Relaxed structures from a DFT study of these cases:
- the reaction MoOF4 → MoOF3* + F* on bare Mo(110)
- the reaction MoOF4 → MoF4* + O* on bare Mo(110)

They can include metastable forms and reference structures, such as a clean host or a free molecule. Learned potentials proposed many of the starting structures, and made any amorphous part.

A slab (F4Mo65O), relaxed in r2SCAN+rVV10 with the first 32 atoms held:
70
Lattice="10.8912 0 0 -3.6304 10.2683 0 0 0 25" pbc="T T F"
Mo 0.908 1.284 6
Mo 3.63 1.284 6
Mo 6.353 1.284 6
Mo 9.076 1.284 6
Mo 0 3.851 6
Mo 2.723 3.851 6
Mo 5.446 3.851 6
Mo 8.168 3.851 6
Mo -0.908 6.418 6
Mo 1.815 6.418 6
Mo 4.538 6.418 6
Mo 7.261 6.418 6
Mo -1.815 8.985 6
Mo 0.908 8.985 6
Mo 3.63 8.985 6
Mo 6.353 8.985 6
Mo 0 0 8.223
Mo 2.723 0 8.223
Mo 5.446 0 8.223
Mo 8.168 0 8.223
Mo -0.908 2.567 8.223
Mo 1.815 2.567 8.223
Mo 4.538 2.567 8.223
Mo 7.261 2.567 8.223
Mo -1.815 5.134 8.223
Mo 0.908 5.134 8.223
Mo 3.63 5.134 8.223
Mo 6.353 5.134 8.223
Mo -2.723 7.701 8.223
Mo 0 7.701 8.223
Mo 2.723 7.701 8.223
Mo 5.446 7.701 8.223
Mo 9.088 1.299 10.443
Mo 2.736 3.827 10.439
Mo 8.164 3.859 10.448
Mo 1.8 6.377 10.41
Mo 0.904 8.992 10.434
Mo 0.917 1.278 10.46
Mo 3.658 1.267 10.468
Mo 6.367 1.27 10.471
Mo -0.002 3.842 10.464
Mo 5.443 3.848 10.46
Mo -0.913 6.426 10.451
Mo 4.526 6.412 10.463
Mo 7.244 6.436 10.468
Mo -1.815 8.987 10.453
Mo 3.632 8.987 10.469
Mo 6.339 8.991 10.468
Mo 0.904 5.133 12.542
Mo 2.619 7.715 12.549
Mo 0.037 0.003 12.571
Mo 8.204 0.101 12.645
Mo -0.875 2.59 12.556
Mo 1.846 2.58 12.584
Mo 4.554 2.598 12.58
Mo 7.266 2.601 12.584
Mo -1.805 5.143 12.597
Mo 6.438 5.103 12.57
Mo 0.001 7.698 12.58
Mo 8.156 7.71 12.58
Mo -0.873 10.267 12.578
Mo 3.655 5.133 12.651
Mo 5.465 7.72 12.778
Mo 1.834 10.264 12.779
O 3.84 6.739 13.894
Mo 3.666 8.706 14.698
F 8.34 0.147 14.766
F 2.133 10.123 14.845
F 5.566 8.079 14.957
F 2.417 7.811 15.787

A slab (F4Mo65O), relaxed in r2SCAN+rVV10 with the first 32 atoms held:
70
Lattice="10.8912 0 0 -3.6304 10.2683 0 0 0 25" pbc="T T F"
Mo 0.908 1.284 6
Mo 3.63 1.284 6
Mo 6.353 1.284 6
Mo 9.076 1.284 6
Mo 0 3.851 6
Mo 2.723 3.851 6
Mo 5.446 3.851 6
Mo 8.168 3.851 6
Mo -0.908 6.418 6
Mo 1.815 6.418 6
Mo 4.538 6.418 6
Mo 7.261 6.418 6
Mo -1.815 8.985 6
Mo 0.908 8.985 6
Mo 3.63 8.985 6
Mo 6.353 8.985 6
Mo 0 0 8.223
Mo 2.723 0 8.223
Mo 5.446 0 8.223
Mo 8.168 0 8.223
Mo -0.908 2.567 8.223
Mo 1.815 2.567 8.223
Mo 4.538 2.567 8.223
Mo 7.261 2.567 8.223
Mo -1.815 5.134 8.223
Mo 0.908 5.134 8.223
Mo 3.63 5.134 8.223
Mo 6.353 5.134 8.223
Mo -2.723 7.701 8.223
Mo 0 7.701 8.223
Mo 2.723 7.701 8.223
Mo 5.446 7.701 8.223
Mo 9.084 1.28 10.449
Mo 8.17 3.833 10.429
Mo 2.714 3.855 10.438
Mo 7.246 6.38 10.448
Mo -1.786 9.013 10.431
Mo 0.922 8.996 10.438
Mo 3.637 8.978 10.446
Mo 6.348 8.994 10.438
Mo 0.907 1.289 10.451
Mo 3.629 1.299 10.468
Mo 6.357 1.288 10.462
Mo -0.018 3.868 10.476
Mo 5.432 3.853 10.477
Mo -0.926 6.432 10.471
Mo 1.793 6.422 10.477
Mo 4.538 6.419 10.474
Mo 2.697 0.017 12.567
Mo 5.454 0.008 12.562
Mo 10.868 0.034 12.612
Mo 4.524 2.548 12.573
Mo 9.976 2.522 12.583
Mo 1.804 2.595 12.588
Mo 7.247 2.57 12.56
Mo 0.998 5.089 12.639
Mo 6.404 5.074 12.592
Mo 3.569 5.164 12.631
Mo 2.693 7.774 12.582
Mo 8.1 7.779 12.586
Mo 4.562 10.231 12.584
Mo 9.024 5.067 12.69
Mo 5.382 7.741 12.654
Mo 0.054 7.771 12.696
O -0.32 6.002 13.908
F 5.142 5.996 14.059
Mo -1.865 7.085 14.66
F 8.241 5.237 14.807
F -0.382 8.433 14.818
F 7.932 7.8 16

A slab (F4Mo65O), relaxed in r2SCAN+rVV10 with the first 32 atoms held:
70
Lattice="10.8912 0 0 -3.6304 10.2683 0 0 0 25" pbc="T T F"
Mo 0.908 1.284 6
Mo 3.63 1.284 6
Mo 6.353 1.284 6
Mo 9.076 1.284 6
Mo 0 3.851 6
Mo 2.723 3.851 6
Mo 5.446 3.851 6
Mo 8.168 3.851 6
Mo -0.908 6.418 6
Mo 1.815 6.418 6
Mo 4.538 6.418 6
Mo 7.261 6.418 6
Mo -1.815 8.985 6
Mo 0.908 8.985 6
Mo 3.63 8.985 6
Mo 6.353 8.985 6
Mo 0 0 8.223
Mo 2.723 0 8.223
Mo 5.446 0 8.223
Mo 8.168 0 8.223
Mo -0.908 2.567 8.223
Mo 1.815 2.567 8.223
Mo 4.538 2.567 8.223
Mo 7.261 2.567 8.223
Mo -1.815 5.134 8.223
Mo 0.908 5.134 8.223
Mo 3.63 5.134 8.223
Mo 6.353 5.134 8.223
Mo -2.723 7.701 8.223
Mo 0 7.701 8.223
Mo 2.723 7.701 8.223
Mo 5.446 7.701 8.223
Mo 3.607 1.245 10.433
Mo -0.008 3.852 10.449
Mo 7.279 6.44 10.428
Mo 3.636 8.978 10.436
Mo 0.898 1.285 10.457
Mo 6.34 1.285 10.475
Mo 9.053 1.296 10.464
Mo 2.724 3.845 10.451
Mo 5.446 3.854 10.452
Mo 8.148 3.861 10.463
Mo -0.898 6.417 10.451
Mo 1.836 6.406 10.455
Mo 4.555 6.399 10.464
Mo -1.832 8.982 10.454
Mo 0.908 8.986 10.463
Mo 6.345 8.993 10.457
Mo -2.693 7.735 12.55
Mo 0.029 0.016 12.586
Mo 2.689 0.034 12.604
Mo 8.144 0.014 12.58
Mo 1.745 2.612 12.572
Mo 4.495 2.598 12.627
Mo 9.948 2.572 12.584
Mo -1.799 5.14 12.578
Mo 0.902 5.138 12.578
Mo 0.006 7.68 12.565
Mo 2.719 7.706 12.563
Mo 5.439 7.737 12.564
Mo 1.87 10.209 12.591
Mo 7.267 2.547 12.732
Mo 3.638 5.09 12.727
Mo 6.405 5.202 12.655
F 4.213 0.768 14.042
O 6.406 5.221 14.64
F 6.874 2.596 14.846
Mo 5.24 3.823 14.769
F 3.694 5.129 14.876
F 4.398 2.764 16.06

A slab (F4Mo65O), relaxed in r2SCAN+rVV10 with the first 32 atoms held:
70
Lattice="10.8912 0 0 -3.6304 10.2683 0 0 0 25" pbc="T T F"
Mo 0.908 1.284 6
Mo 3.63 1.284 6
Mo 6.353 1.284 6
Mo 9.076 1.284 6
Mo 0 3.851 6
Mo 2.723 3.851 6
Mo 5.446 3.851 6
Mo 8.168 3.851 6
Mo -0.908 6.418 6
Mo 1.815 6.418 6
Mo 4.538 6.418 6
Mo 7.261 6.418 6
Mo -1.815 8.985 6
Mo 0.908 8.985 6
Mo 3.63 8.985 6
Mo 6.353 8.985 6
Mo 0 0 8.223
Mo 2.723 0 8.223
Mo 5.446 0 8.223
Mo 8.168 0 8.223
Mo -0.908 2.567 8.223
Mo 1.815 2.567 8.223
Mo 4.538 2.567 8.223
Mo 7.261 2.567 8.223
Mo -1.815 5.134 8.223
Mo 0.908 5.134 8.223
Mo 3.63 5.134 8.223
Mo 6.353 5.134 8.223
Mo -2.723 7.701 8.223
Mo 0 7.701 8.223
Mo 2.723 7.701 8.223
Mo 5.446 7.701 8.223
Mo 6.365 1.299 10.444
Mo 0.013 3.828 10.439
Mo 5.441 3.859 10.447
Mo -0.923 6.377 10.41
Mo -1.819 8.992 10.436
Mo 0.935 1.267 10.469
Mo 3.644 1.27 10.472
Mo 9.085 1.278 10.459
Mo 2.72 3.847 10.46
Mo 8.166 3.843 10.463
Mo 1.803 6.412 10.462
Mo 4.521 6.436 10.468
Mo 7.255 6.426 10.45
Mo 0.909 8.986 10.469
Mo 3.616 8.991 10.467
Mo 6.354 8.988 10.454
Mo 9.071 5.134 12.543
Mo 0.035 -0.001 12.579
Mo 8.206 0.004 12.571
Mo 5.482 0.099 12.645
Mo -0.879 2.582 12.581
Mo 1.831 2.597 12.581
Mo 4.543 2.601 12.584
Mo 7.293 2.59 12.556
Mo 3.715 5.101 12.57
Mo 6.363 5.143 12.597
Mo -2.722 7.698 12.58
Mo -0.103 7.714 12.551
Mo 5.434 7.71 12.579
Mo 0.932 5.131 12.65
Mo 2.741 7.719 12.774
Mo -0.888 10.264 12.781
O 1.12 6.734 13.893
Mo 0.96 8.698 14.698
F 5.633 0.14 14.766
F -0.572 10.114 14.846
F 2.857 8.062 14.955
F -0.282 7.807 15.799

A slab (F4Mo65O), relaxed in r2SCAN+rVV10 with the first 32 atoms held:
70
Lattice="10.8912 0 0 -3.6304 10.2683 0 0 0 25" pbc="T T F"
Mo 0.908 1.284 6
Mo 3.63 1.284 6
Mo 6.353 1.284 6
Mo 9.076 1.284 6
Mo 0 3.851 6
Mo 2.723 3.851 6
Mo 5.446 3.851 6
Mo 8.168 3.851 6
Mo -0.908 6.418 6
Mo 1.815 6.418 6
Mo 4.538 6.418 6
Mo 7.261 6.418 6
Mo -1.815 8.985 6
Mo 0.908 8.985 6
Mo 3.63 8.985 6
Mo 6.353 8.985 6
Mo 0 0 8.223
Mo 2.723 0 8.223
Mo 5.446 0 8.223
Mo 8.168 0 8.223
Mo -0.908 2.567 8.223
Mo 1.815 2.567 8.223
Mo 4.538 2.567 8.223
Mo 7.261 2.567 8.223
Mo -1.815 5.134 8.223
Mo 0.908 5.134 8.223
Mo 3.63 5.134 8.223
Mo 6.353 5.134 8.223
Mo -2.723 7.701 8.223
Mo 0 7.701 8.223
Mo 2.723 7.701 8.223
Mo 5.446 7.701 8.223
Mo 6.364 1.315 10.432
Mo 0.003 3.842 10.44
Mo 5.448 3.862 10.439
Mo -0.933 6.396 10.427
Mo 7.247 6.424 10.447
Mo 0.926 8.972 10.445
Mo 6.36 8.983 10.45
Mo 0.927 1.278 10.469
Mo 3.652 1.268 10.492
Mo 9.087 1.282 10.455
Mo 2.731 3.838 10.464
Mo 8.166 3.852 10.463
Mo 1.788 6.423 10.458
Mo 4.517 6.43 10.455
Mo -1.793 8.963 10.462
Mo 3.617 9.005 10.456
Mo 9.066 5.11 12.534
Mo 8.205 0.018 12.562
Mo -0.873 2.543 12.586
Mo 1.754 2.598 12.607
Mo 4.574 2.586 12.622
Mo 7.238 2.59 12.551
Mo 0.929 5.085 12.563
Mo 3.637 5.145 12.563
Mo 6.334 5.143 12.584
Mo 5.467 7.693 12.579
Mo 8.125 7.706 12.58
Mo -3.621 10.257 12.572
Mo 5.538 0.047 12.68
Mo -0.076 7.669 12.679
Mo -0.847 10.186 12.662
Mo 2.758 7.682 12.76
F 3.039 1.758 14.053
F -0.082 7.152 14.746
O 2.543 7.837 14.726
Mo 1.029 8.856 14.726
F 5.716 0.304 14.792
F -0.285 9.667 15.808

A slab (F4Mo65O), relaxed in r2SCAN+rVV10 with the first 32 atoms held:
70
Lattice="10.8912 0 0 -3.6304 10.2683 0 0 0 25" pbc="T T F"
Mo 0.908 1.284 6
Mo 3.63 1.284 6
Mo 6.353 1.284 6
Mo 9.076 1.284 6
Mo 0 3.851 6
Mo 2.723 3.851 6
Mo 5.446 3.851 6
Mo 8.168 3.851 6
Mo -0.908 6.418 6
Mo 1.815 6.418 6
Mo 4.538 6.418 6
Mo 7.261 6.418 6
Mo -1.815 8.985 6
Mo 0.908 8.985 6
Mo 3.63 8.985 6
Mo 6.353 8.985 6
Mo 0 0 8.223
Mo 2.723 0 8.223
Mo 5.446 0 8.223
Mo 8.168 0 8.223
Mo -0.908 2.567 8.223
Mo 1.815 2.567 8.223
Mo 4.538 2.567 8.223
Mo 7.261 2.567 8.223
Mo -1.815 5.134 8.223
Mo 0.908 5.134 8.223
Mo 3.63 5.134 8.223
Mo 6.353 5.134 8.223
Mo -2.723 7.701 8.223
Mo 0 7.701 8.223
Mo 2.723 7.701 8.223
Mo 5.446 7.701 8.223
Mo -0.032 3.822 10.421
Mo 8.147 3.86 10.434
Mo 3.637 9.008 10.445
Mo 0.918 1.277 10.459
Mo 3.632 1.286 10.454
Mo 6.346 1.295 10.453
Mo 9.067 1.28 10.463
Mo 2.722 3.848 10.45
Mo 5.433 3.864 10.452
Mo -0.895 6.402 10.479
Mo 1.817 6.418 10.453
Mo 4.518 6.435 10.471
Mo 7.261 6.413 10.458
Mo -1.802 8.981 10.459
Mo 0.926 8.979 10.455
Mo 6.358 8.984 10.455
Mo 9.951 2.551 12.526
Mo 0.001 0.005 12.599
Mo 5.429 0.035 12.58
Mo 8.16 0.02 12.556
Mo 1.837 2.547 12.588
Mo 4.546 2.583 12.577
Mo 7.256 2.604 12.588
Mo 0.894 5.011 12.593
Mo 6.401 5.154 12.573
Mo 5.451 7.722 12.581
Mo 8.106 7.772 12.566
Mo -0.887 10.231 12.583
Mo 3.664 5.147 12.666
Mo -1.826 5.179 12.674
Mo 0.003 7.714 12.695
Mo 2.734 7.757 12.716
O -0.366 6.056 13.912
F 1.221 4.292 14.658
Mo 1.658 6.293 14.671
F 3.441 5.349 14.795
F 2.963 7.866 14.806
F 0.683 7.467 15.785

A slab (F4Mo65O), relaxed in r2SCAN+rVV10 with the first 32 atoms held:
70
Lattice="10.8912 0 0 -3.6304 10.2683 0 0 0 25" pbc="T T F"
Mo 0.908 1.284 6
Mo 3.63 1.284 6
Mo 6.353 1.284 6
Mo 9.076 1.284 6
Mo 0 3.851 6
Mo 2.723 3.851 6
Mo 5.446 3.851 6
Mo 8.168 3.851 6
Mo -0.908 6.418 6
Mo 1.815 6.418 6
Mo 4.538 6.418 6
Mo 7.261 6.418 6
Mo -1.815 8.985 6
Mo 0.908 8.985 6
Mo 3.63 8.985 6
Mo 6.353 8.985 6
Mo 0 0 8.223
Mo 2.723 0 8.223
Mo 5.446 0 8.223
Mo 8.168 0 8.223
Mo -0.908 2.567 8.223
Mo 1.815 2.567 8.223
Mo 4.538 2.567 8.223
Mo 7.261 2.567 8.223
Mo -1.815 5.134 8.223
Mo 0.908 5.134 8.223
Mo 3.63 5.134 8.223
Mo 6.353 5.134 8.223
Mo -2.723 7.701 8.223
Mo 0 7.701 8.223
Mo 2.723 7.701 8.223
Mo 5.446 7.701 8.223
Mo 3.625 1.278 10.439
Mo 8.181 3.837 10.436
Mo 2.725 3.868 10.438
Mo 5.473 3.887 10.415
Mo 6.352 8.968 10.444
Mo 0.922 1.262 10.489
Mo 6.354 1.291 10.463
Mo 9.087 1.287 10.469
Mo 0.006 3.834 10.465
Mo -0.903 6.404 10.459
Mo 1.824 6.41 10.455
Mo 4.525 6.423 10.459
Mo 7.272 6.422 10.466
Mo -1.823 8.966 10.453
Mo 0.893 8.985 10.462
Mo 3.627 8.983 10.454
Mo 4.544 2.672 12.495
Mo 6.404 5.163 12.517
Mo 9.872 2.6 12.634
Mo -1.797 5.081 12.591
Mo 0.914 5.111 12.579
Mo 3.58 5.111 12.649
Mo -2.711 7.734 12.57
Mo 0.027 7.656 12.58
Mo 2.732 7.706 12.589
Mo 5.444 7.694 12.593
Mo -3.599 10.221 12.63
Mo 4.589 10.201 12.551
Mo 5.494 0.005 12.66
Mo 1.829 2.5 12.676
Mo 7.271 2.497 12.673
Mo -0.852 10.214 12.742
O 5.616 1.65 13.972
F 0.197 1.658 14.079
F 4.129 3.752 14.423
Mo 3.624 1.613 14.576
F -0.77 10.031 14.871
F 2.426 2.152 15.917

A slab (F4Mo65O), relaxed in r2SCAN+rVV10 with the first 32 atoms held:
70
Lattice="10.8912 0 0 -3.6304 10.2683 0 0 0 25" pbc="T T F"
Mo 0.908 1.284 6
Mo 3.63 1.284 6
Mo 6.353 1.284 6
Mo 9.076 1.284 6
Mo 0 3.851 6
Mo 2.723 3.851 6
Mo 5.446 3.851 6
Mo 8.168 3.851 6
Mo -0.908 6.418 6
Mo 1.815 6.418 6
Mo 4.538 6.418 6
Mo 7.261 6.418 6
Mo -1.815 8.985 6
Mo 0.908 8.985 6
Mo 3.63 8.985 6
Mo 6.353 8.985 6
Mo 0 0 8.223
Mo 2.723 0 8.223
Mo 5.446 0 8.223
Mo 8.168 0 8.223
Mo -0.908 2.567 8.223
Mo 1.815 2.567 8.223
Mo 4.538 2.567 8.223
Mo 7.261 2.567 8.223
Mo -1.815 5.134 8.223
Mo 0.908 5.134 8.223
Mo 3.63 5.134 8.223
Mo 6.353 5.134 8.223
Mo -2.723 7.701 8.223
Mo 0 7.701 8.223
Mo 2.723 7.701 8.223
Mo 5.446 7.701 8.223
Mo 6.369 1.324 10.41
Mo 0.005 3.842 10.447
Mo 5.432 3.873 10.439
Mo -0.919 6.402 10.444
Mo 3.634 8.977 10.436
Mo 0.924 1.266 10.467
Mo 3.643 1.289 10.462
Mo 9.082 1.275 10.45
Mo 2.726 3.854 10.46
Mo 8.171 3.858 10.463
Mo 1.802 6.432 10.472
Mo 4.51 6.433 10.469
Mo 7.252 6.423 10.46
Mo -1.801 8.978 10.467
Mo 0.907 8.983 10.469
Mo 6.353 8.982 10.453
Mo 7.266 2.567 12.543
Mo 8.168 0.003 12.58
Mo 1.73 2.6 12.57
Mo 9.974 2.558 12.596
Mo 0.903 5.1 12.584
Mo 3.615 5.103 12.581
Mo 6.324 5.119 12.583
Mo 9.044 5.111 12.556
Mo -0.036 7.602 12.645
Mo 5.411 7.701 12.579
Mo 8.131 7.697 12.571
Mo -3.619 10.259 12.578
Mo 1.919 10.255 12.551
Mo 4.513 2.569 12.651
Mo 2.703 7.706 12.782
Mo -0.926 10.249 12.773
O 4.325 0.965 13.893
Mo 0.859 9.269 14.698
F -0.185 7.558 14.765
F 2.39 7.852 14.848
F -1.039 9.899 14.954
F 2.11 10.161 15.788

A slab (F4Mo65O), relaxed in r2SCAN+rVV10 with the first 32 atoms held:
70
Lattice="10.8912 0 0 -3.6304 10.2683 0 0 0 25" pbc="T T F"
Mo 0.908 1.284 6
Mo 3.63 1.284 6
Mo 6.353 1.284 6
Mo 9.076 1.284 6
Mo 0 3.851 6
Mo 2.723 3.851 6
Mo 5.446 3.851 6
Mo 8.168 3.851 6
Mo -0.908 6.418 6
Mo 1.815 6.418 6
Mo 4.538 6.418 6
Mo 7.261 6.418 6
Mo -1.815 8.985 6
Mo 0.908 8.985 6
Mo 3.63 8.985 6
Mo 6.353 8.985 6
Mo 0 0 8.223
Mo 2.723 0 8.223
Mo 5.446 0 8.223
Mo 8.168 0 8.223
Mo -0.908 2.567 8.223
Mo 1.815 2.567 8.223
Mo 4.538 2.567 8.223
Mo 7.261 2.567 8.223
Mo -1.815 5.134 8.223
Mo 0.908 5.134 8.223
Mo 3.63 5.134 8.223
Mo 6.353 5.134 8.223
Mo -2.723 7.701 8.223
Mo 0 7.701 8.223
Mo 2.723 7.701 8.223
Mo 5.446 7.701 8.223
Mo 5.427 3.818 10.413
Mo 1.81 6.413 10.446
Mo 7.266 6.423 10.434
Mo -1.799 8.991 10.446
Mo 0.907 1.29 10.451
Mo 3.629 1.273 10.461
Mo 6.375 1.278 10.451
Mo 9.066 1.291 10.454
Mo 8.162 3.849 10.47
Mo -0.001 3.854 10.451
Mo 2.709 3.861 10.454
Mo -0.916 6.432 10.465
Mo 4.514 6.429 10.455
Mo 0.921 8.98 10.464
Mo 3.636 8.985 10.471
Mo 6.369 8.981 10.475
Mo 4.516 2.524 12.522
Mo 6.238 5.092 12.509
Mo 0.03 0.023 12.578
Mo 5.409 0.068 12.591
Mo 8.131 0.075 12.635
Mo -0.841 2.515 12.572
Mo 1.809 2.589 12.592
Mo -1.791 5.078 12.642
Mo 0.888 5.132 12.587
Mo 3.627 5.177 12.629
Mo 0.07 7.69 12.58
Mo 2.722 7.732 12.628
Mo 5.558 7.716 12.648
Mo -0.911 10.25 12.564
Mo 7.33 2.573 12.681
Mo 8.152 7.717 12.741
O 7.583 4.432 13.973
F 4.202 8.593 14.068
F 5.101 5.205 14.442
Mo 6.98 6.318 14.577
F -2.317 7.538 14.854
F 6.123 7.319 15.91

A slab (F4Mo65O), relaxed in r2SCAN+rVV10 with the first 32 atoms held:
70
Lattice="10.8912 0 0 -3.6304 10.2683 0 0 0 25" pbc="T T F"
Mo 0.908 1.284 6
Mo 3.63 1.284 6
Mo 6.353 1.284 6
Mo 9.076 1.284 6
Mo 0 3.851 6
Mo 2.723 3.851 6
Mo 5.446 3.851 6
Mo 8.168 3.851 6
Mo -0.908 6.418 6
Mo 1.815 6.418 6
Mo 4.538 6.418 6
Mo 7.261 6.418 6
Mo -1.815 8.985 6
Mo 0.908 8.985 6
Mo 3.63 8.985 6
Mo 6.353 8.985 6
Mo 0 0 8.223
Mo 2.723 0 8.223
Mo 5.446 0 8.223
Mo 8.168 0 8.223
Mo -0.908 2.567 8.223
Mo 1.815 2.567 8.223
Mo 4.538 2.567 8.223
Mo 7.261 2.567 8.223
Mo -1.815 5.134 8.223
Mo 0.908 5.134 8.223
Mo 3.63 5.134 8.223
Mo 6.353 5.134 8.223
Mo -2.723 7.701 8.223
Mo 0 7.701 8.223
Mo 2.723 7.701 8.223
Mo 5.446 7.701 8.223
Mo 9.084 1.277 10.441
Mo 8.143 3.827 10.437
Mo -0.912 6.41 10.442
Mo 1.808 6.425 10.447
Mo 0.928 9.019 10.415
Mo 0.908 1.286 10.453
Mo 3.616 1.291 10.452
Mo 6.352 1.293 10.472
Mo -0.013 3.865 10.462
Mo 2.703 3.859 10.459
Mo 5.438 3.854 10.473
Mo 4.542 6.422 10.451
Mo 7.276 6.418 10.463
Mo -1.807 8.986 10.454
Mo 3.638 8.983 10.453
Mo 6.37 8.973 10.459
Mo -0.002 0.004 12.567
Mo 2.738 0.011 12.583
Mo 8.155 0.014 12.582
Mo 7.302 2.493 12.584
Mo 1.837 2.582 12.577
Mo 4.493 2.584 12.624
Mo 9.975 2.562 12.572
Mo 9.046 5.086 12.635
Mo 3.558 5.187 12.568
Mo 6.299 5.16 12.602
Mo -0.005 7.715 12.576
Mo 2.727 7.714 12.586
Mo 5.462 7.669 12.579
Mo 1.801 10.239 12.562
Mo 0.936 5.15 12.737
Mo -2.725 7.75 12.714
F 6.077 3.416 14.057
O 9.04 5.157 14.604
Mo -0.776 6.635 14.751
F 0.796 5.355 14.869
F -2.499 7.708 14.85
F -0.019 7.711 16.079
